Relaxed structures from a DFT study of Ge on Zr's site next to a vacancy of O in ZrO2 (P21/c)

They can include metastable forms and reference structures, such as a clean host or a free molecule. Learned potentials proposed many of the starting structures, and made any amorphous part.

A periodic cell (GeO95Zr47, charge +2), relaxed in r2SCAN:
143
Lattice="-4.2817 -10.4501 -5.2588 4.2817 -10.4501 5.2588 -11.1779 5.2251 5.2588" pbc="T T T"
Zr -3.377 -10.262 -3.746
O -4.945 -9.102 -2.787
O -4.478 -11.795 -2.499
O -4.475 -6.548 -2.505
O -7.753 -9.527 -1.857
O -2.621 -14.796 -1.818
O -2.637 -9.573 -1.825
O -2.616 -4.329 -1.815
Zr -6.056 -10.669 -1.524
Zr -6.059 -5.443 -1.514
Zr -3.813 -13.288 -1.09
Zr -8.965 -8.057 -1.102
Zr -3.824 -8.059 -1.113
O -2.087 -17.441 -0.83
O -7.251 -12.155 -0.783
O -2.078 -12.199 -0.808
O -12.459 -6.942 -0.794
O -7.268 -6.919 -0.775
O -2.097 -6.943 -0.817
O -0.298 -19.82 -0.244
O -5.388 -14.424 -0.1
O -0.192 -14.406 -0.106
O -10.545 -9.17 -0.11
O -5.384 -9.178 -0.124
O -0.264 -9.16 -0.112
O -10.567 -3.951 -0.115
O -0.255 -3.984 -0.092
O -5.379 -3.95 -0.128
O -4.906 -11.725 0.128
O -10.096 -6.497 0.115
O -4.922 -6.493 0.129
O -3.049 -13.963 0.812
O -8.197 -8.739 0.79
O -3.051 -8.718 0.802
O -13.451 -3.469 0.798
O -8.199 -3.534 0.773
O -3.049 -3.48 0.782
Zr -1.358 -18.069 1.107
Zr -1.348 -12.85 1.113
Zr -6.49 -12.834 1.112
Zr -11.637 -7.619 1.108
Zr -6.494 -7.616 1.117
Zr -1.361 -7.584 1.094
Zr -11.673 -2.397 1.085
Zr -6.493 -2.409 1.102
Zr -1.33 -2.404 1.144
Zr -4.263 -15.465 1.53
Zr 0.89 -15.462 1.545
Zr -9.412 -10.21 1.541
Zr -4.247 -10.226 1.523
Zr 0.787 -10.171 1.477
Zr -9.414 -5.001 1.525
Zr -4.251 -4.992 1.52
Zr 0.89 -5.032 1.547
Zr -4.257 0.203 1.528
O -2.543 -16.604 1.829
O -7.696 -11.33 1.849
O -2.501 -11.321 1.822
O -12.839 -6.115 1.824
O -2.529 -6.093 1.821
O -7.683 -0.905 1.831
O -2.538 -0.906 1.846
O -7.732 -6.178 1.9
O -5.842 -14.341 2.515
O -0.674 -14.322 2.521
O -10.985 -9.079 2.526
O -5.81 -9.107 2.526
O -0.596 -9.096 2.515
O -10.998 -3.879 2.507
O -5.825 -3.887 2.497
O -0.67 -3.886 2.533
O -5.825 1.336 2.508
O -5.37 -17.018 2.736
O -5.349 -11.794 2.746
O -0.15 -11.778 2.737
O -10.521 -1.338 2.742
O -5.346 -1.344 2.747
O -10.492 -11.694 2.773
O -10.509 -6.555 2.763
O -5.36 -6.555 2.771
O -0.203 -6.577 2.753
O 1.86 -9.752 3.28
O -8.67 -14.819 3.446
O -3.494 -14.787 3.414
O -3.467 -9.551 3.427
O -8.628 -4.29 3.381
O -3.478 -4.319 3.419
O -8.611 -9.472 3.475
O -8.637 0.882 3.453
Zr -6.948 -15.906 3.729
Zr -12.073 -10.66 3.738
Zr -6.93 -10.682 3.726
Zr -12.103 -5.439 3.726
Zr -6.932 -5.425 3.745
Zr -1.766 -5.442 3.74
Zr -12.082 -0.222 3.739
Zr -6.918 -0.218 3.744
Zr -1.785 -10.693 3.752
Zr -9.859 -13.281 4.106
Zr -9.835 -2.831 4.137
Zr -4.677 -2.828 4.145
Zr -4.702 -13.298 4.151
Zr 0.471 -13.273 4.154
Zr 0.496 -8.07 4.165
Zr -9.852 -8.014 4.178
Zr -4.66 -8.049 4.153
Zr -9.855 2.37 4.235
O -8.128 -12.192 4.426
O -8.136 -1.717 4.448
O -2.976 -12.178 4.45
O 2.213 -12.086 4.465
O -2.964 -6.94 4.463
O -8.227 -6.751 4.685
O -1.094 -9.193 5.126
O -6.251 -3.95 5.106
O -6.288 -9.159 5.169
O -10.969 -11.759 5.387
O -5.803 -11.71 5.375
O -0.639 -11.735 5.374
O -10.951 -6.459 5.394
O -5.774 -6.517 5.425
O -0.6 -6.539 5.364
O -10.938 -1.285 5.381
O -5.788 -1.257 5.385
O -10.932 3.895 5.394
O -3.923 -8.754 6.048
O 1.265 -8.799 5.985
O -9.037 -3.62 6.013
O -3.919 -3.513 6.054
O -9.085 1.699 6.055
O -9.118 -8.589 6.174
Zr -7.298 -7.727 6.315
Zr -2.221 -7.621 6.37
Zr -7.36 -2.366 6.352
Zr -5.093 -10.254 6.812
Zr -5.154 -4.942 6.783
O -8.538 -11.28 7.047
O -3.477 -6.167 7.118
O -8.575 -0.91 7.099
O -6.576 -3.705 7.692
O -6.634 -9.046 7.812
O -6.9 -6.313 7.945
Ge -7.924 -5.47 9.229

A periodic cell (GeO95Zr47), relaxed in r2SCAN:
143
Lattice="-4.2817 -10.4501 -5.2588 4.2817 -10.4501 5.2588 -11.1779 5.2251 5.2588" pbc="T T T"
Zr -3.402 -10.233 -3.761
O -4.983 -9.119 -2.705
O -4.502 -11.778 -2.466
O -4.47 -6.595 -2.519
O -2.657 -14.823 -1.787
O -7.776 -9.55 -1.844
O -2.626 -9.559 -1.829
O -2.648 -4.397 -1.82
Zr -6.058 -10.669 -1.513
Zr -6.047 -5.467 -1.545
Zr -3.836 -13.275 -1.102
Zr -8.973 -8.055 -1.101
Zr -3.812 -8.068 -1.094
O -2.065 -17.521 -0.904
O -7.255 -12.179 -0.804
O -2.109 -12.191 -0.819
O -12.413 -6.961 -0.814
O -7.238 -6.964 -0.818
O -2.077 -6.966 -0.779
O -5.395 -14.422 -0.108
O -0.253 -14.387 -0.128
O -10.541 -9.184 -0.113
O -5.371 -9.188 -0.091
O -0.26 -9.193 -0.116
O -10.518 -3.961 -0.114
O -5.399 -3.967 -0.131
O -0.239 -3.99 -0.11
O -0.132 -19.531 0.016
O -4.92 -11.726 0.142
O -10.067 -6.496 0.11
O -4.911 -6.503 0.114
O -3.082 -13.913 0.838
O -8.204 -8.723 0.802
O -3.024 -8.73 0.83
O -13.27 -3.555 0.796
O -8.209 -3.48 0.825
O -3.067 -3.49 0.788
Zr -1.289 -18.135 1.082
Zr -1.35 -12.862 1.091
Zr -6.501 -12.85 1.109
Zr -11.648 -7.621 1.092
Zr -6.488 -7.62 1.108
Zr -1.328 -7.601 1.112
Zr -11.642 -2.404 1.098
Zr -6.486 -2.392 1.104
Zr -1.32 -2.37 1.099
Zr 0.846 -10.29 1.387
Zr 0.901 -15.47 1.515
Zr -9.409 -10.238 1.528
Zr -4.243 -10.233 1.54
Zr -9.402 -5.01 1.53
Zr -4.265 -4.991 1.502
Zr 0.904 -4.992 1.526
Zr -4.26 0.211 1.533
Zr -4.239 -15.448 1.554
O -2.525 -16.565 1.779
O -7.678 -11.339 1.823
O -2.471 -11.291 1.816
O -12.819 -6.109 1.816
O -7.668 -6.096 1.809
O -2.539 -6.103 1.808
O -7.676 -0.866 1.811
O -2.537 -0.886 1.813
O -5.824 -14.326 2.524
O -0.675 -14.335 2.501
O -10.989 -9.103 2.514
O -5.805 -9.104 2.523
O -10.963 -3.881 2.525
O -5.834 -3.877 2.502
O -0.682 -3.858 2.512
O -5.838 1.349 2.524
O -0.395 -9.111 2.621
O -5.354 -17.015 2.737
O -0.153 -11.782 2.734
O -10.49 -6.575 2.728
O -5.357 -1.337 2.742
O -5.335 -11.788 2.758
O -10.501 -11.732 2.759
O -5.345 -6.566 2.756
O -0.239 -6.533 2.755
O -10.497 -1.344 2.764
O -8.625 -14.789 3.439
O -3.491 -14.804 3.446
O -8.635 -9.559 3.417
O -3.453 -9.546 3.442
O -3.507 -4.322 3.41
O -8.661 -4.366 3.469
O -8.67 0.89 3.456
Zr -6.935 -15.894 3.74
Zr -12.078 -10.664 3.728
Zr -6.928 -10.685 3.741
Zr -1.751 -10.679 3.749
Zr -12.104 -5.455 3.685
Zr -6.924 -5.45 3.74
Zr -1.814 -5.405 3.719
Zr -12.079 -0.228 3.737
Zr -6.954 -0.206 3.735
Zr 0.481 -13.305 4.139
Zr -9.835 -8.075 4.128
Zr -9.861 -13.311 4.163
Zr -4.686 -13.281 4.165
Zr -4.69 -8.055 4.16
Zr -9.836 -2.83 4.163
Zr -4.705 -2.825 4.157
Zr -9.903 2.45 4.186
Zr 0.385 -7.912 4.255
O 2.271 -12.301 4.361
O -2.942 -12.183 4.437
O -8.109 -6.975 4.428
O -8.12 -1.753 4.437
O -8.12 -12.167 4.458
O -2.962 -6.942 4.462
O -6.266 -9.187 5.146
O -6.271 -3.96 5.122
O -1.137 -9.174 5.165
O -10.968 -6.503 5.319
O -10.967 -11.682 5.367
O -5.769 -11.722 5.38
O -0.612 -11.719 5.363
O -5.795 -6.504 5.408
O -0.627 -6.504 5.376
O -10.93 -1.291 5.396
O -5.789 -1.271 5.374
O -10.865 3.861 5.508
O -9.083 -8.76 6.036
O 1.247 -8.784 5.973
O -3.924 -3.52 6.046
O -3.949 -8.716 6.076
O -9.099 -3.514 6.147
O -9.081 1.723 6.077
Zr -7.367 -7.645 6.352
Zr -2.255 -7.619 6.392
Zr -7.354 -2.376 6.38
Zr -5.131 -10.232 6.806
Zr -5.162 -4.974 6.815
O -8.685 -6.197 6.984
O -8.551 -11.347 7.088
O -3.438 -6.129 7.107
O -8.55 -0.857 7.066
O -6.583 -3.748 7.713
O -6.704 -9.093 7.778
O -6.431 -6.498 8.065
Ge -8.096 -5.598 8.763

A periodic cell (GeO95Zr47, charge -1, net moment 1 μB), relaxed in r2SCAN:
143
Lattice="-4.2817 -10.4501 -5.2588 4.2817 -10.4501 5.2588 -11.1779 5.2251 5.2588" pbc="T T T"
Zr -3.404 -10.24 -3.766
O -4.986 -9.118 -2.702
O -4.502 -11.779 -2.473
O -4.471 -6.591 -2.52
O -2.65 -14.821 -1.789
O -7.784 -9.56 -1.83
O -2.631 -9.566 -1.831
O -2.647 -4.369 -1.811
Zr -6.059 -10.669 -1.512
Zr -6.05 -5.464 -1.547
Zr -3.835 -13.279 -1.104
Zr -8.975 -8.058 -1.101
Zr -3.813 -8.067 -1.099
O -2.059 -17.518 -0.898
O -7.255 -12.18 -0.804
O -2.106 -12.19 -0.822
O -12.377 -6.971 -0.826
O -7.237 -6.967 -0.819
O -2.086 -6.966 -0.799
O -5.395 -14.427 -0.114
O -0.246 -14.384 -0.125
O -10.538 -9.187 -0.115
O -5.383 -9.187 -0.091
O -0.265 -9.177 -0.134
O -10.52 -3.959 -0.12
O -5.408 -3.967 -0.123
O -0.255 -3.966 -0.119
O -0.142 -19.522 0.028
O -4.923 -11.727 0.137
O -10.054 -6.495 0.114
O -4.91 -6.497 0.106
O -3.081 -13.922 0.829
O -8.208 -8.721 0.81
O -3.044 -8.722 0.826
O -13.274 -3.557 0.792
O -8.212 -3.487 0.821
O -3.061 -3.499 0.79
Zr -1.292 -18.118 1.09
Zr -6.511 -12.853 1.11
Zr -1.351 -12.859 1.093
Zr -11.649 -7.623 1.092
Zr -6.486 -7.618 1.102
Zr -1.33 -7.605 1.102
Zr -11.647 -2.399 1.095
Zr -6.495 -2.388 1.113
Zr -1.312 -2.359 1.088
Zr 0.847 -10.267 1.422
Zr -4.243 -15.46 1.537
Zr 0.908 -15.451 1.516
Zr -9.411 -10.233 1.535
Zr -4.254 -10.234 1.537
Zr -9.408 -5.009 1.53
Zr -4.254 -4.994 1.507
Zr 0.913 -4.983 1.515
Zr -4.259 0.21 1.534
O -2.52 -16.552 1.781
O -7.677 -11.327 1.828
O -2.503 -11.305 1.808
O -12.813 -6.105 1.812
O -7.679 -6.109 1.821
O -2.527 -6.098 1.804
O -7.685 -0.867 1.811
O -2.54 -0.882 1.829
O -5.812 -14.323 2.518
O -0.686 -14.343 2.502
O -10.981 -9.101 2.519
O -5.819 -9.101 2.526
O -10.968 -3.883 2.515
O -5.828 -3.878 2.505
O -0.674 -3.862 2.509
O -5.837 1.348 2.514
O -0.532 -9.096 2.554
O -5.327 -17.022 2.738
O -0.198 -11.803 2.731
O -10.489 -6.57 2.741
O -5.341 -6.569 2.726
O -0.215 -6.551 2.747
O -5.344 -11.787 2.76
O -10.496 -11.741 2.764
O -10.501 -1.349 2.757
O -5.364 -1.338 2.752
O -8.619 -14.801 3.441
O -3.493 -14.806 3.443
O -3.478 -9.566 3.444
O -8.633 -9.546 3.438
O -3.501 -4.337 3.421
O -8.676 0.888 3.446
O -8.658 -4.348 3.459
Ge 2.679 -10.559 3.633
Zr -6.923 -15.896 3.729
Zr -12.074 -10.667 3.73
Zr -6.929 -10.678 3.749
Zr -1.768 -10.681 3.738
Zr -12.099 -5.45 3.693
Zr -6.918 -5.443 3.731
Zr -1.788 -5.425 3.717
Zr -12.076 -0.216 3.736
Zr -6.959 -0.207 3.736
Zr -9.901 2.478 4.143
Zr -9.864 -13.328 4.157
Zr -4.688 -13.284 4.158
Zr 0.451 -13.309 4.154
Zr -9.828 -8.057 4.157
Zr -4.692 -8.048 4.153
Zr 0.42 -7.99 4.194
Zr -9.84 -2.827 4.158
Zr -4.698 -2.834 4.169
O -2.952 -12.189 4.439
O 2.147 -12.173 4.44
O -2.945 -6.963 4.433
O -8.118 -1.748 4.44
O -8.122 -12.171 4.452
O -8.134 -6.92 4.488
O -1.117 -9.189 5.142
O -6.277 -3.956 5.127
O -6.267 -9.168 5.155
O -10.965 -6.501 5.341
O -5.78 -6.483 5.319
O -10.959 -11.674 5.369
O -5.775 -11.712 5.38
O -0.637 -11.724 5.377
O -0.604 -6.521 5.358
O -10.934 -1.272 5.384
O -5.788 -1.268 5.383
O -10.848 3.848 5.503
O 1.235 -8.76 6.01
O -9.091 -8.709 6.08
O -3.939 -8.707 6.07
O -9.112 -3.494 6.138
O -3.927 -3.502 6.053
O -9.064 1.715 6.077
Zr -7.331 -7.596 6.391
Zr -2.231 -7.613 6.371
Zr -7.347 -2.388 6.386
Zr -5.138 -10.215 6.804
Zr -5.169 -5.019 6.824
O -8.56 -11.344 7.082
O -8.612 -6.11 7.121
O -3.352 -6.074 7.054
O -8.544 -0.861 7.069
O -6.591 -3.771 7.722
O -6.749 -9.135 7.777
O -6.076 -6.665 7.868
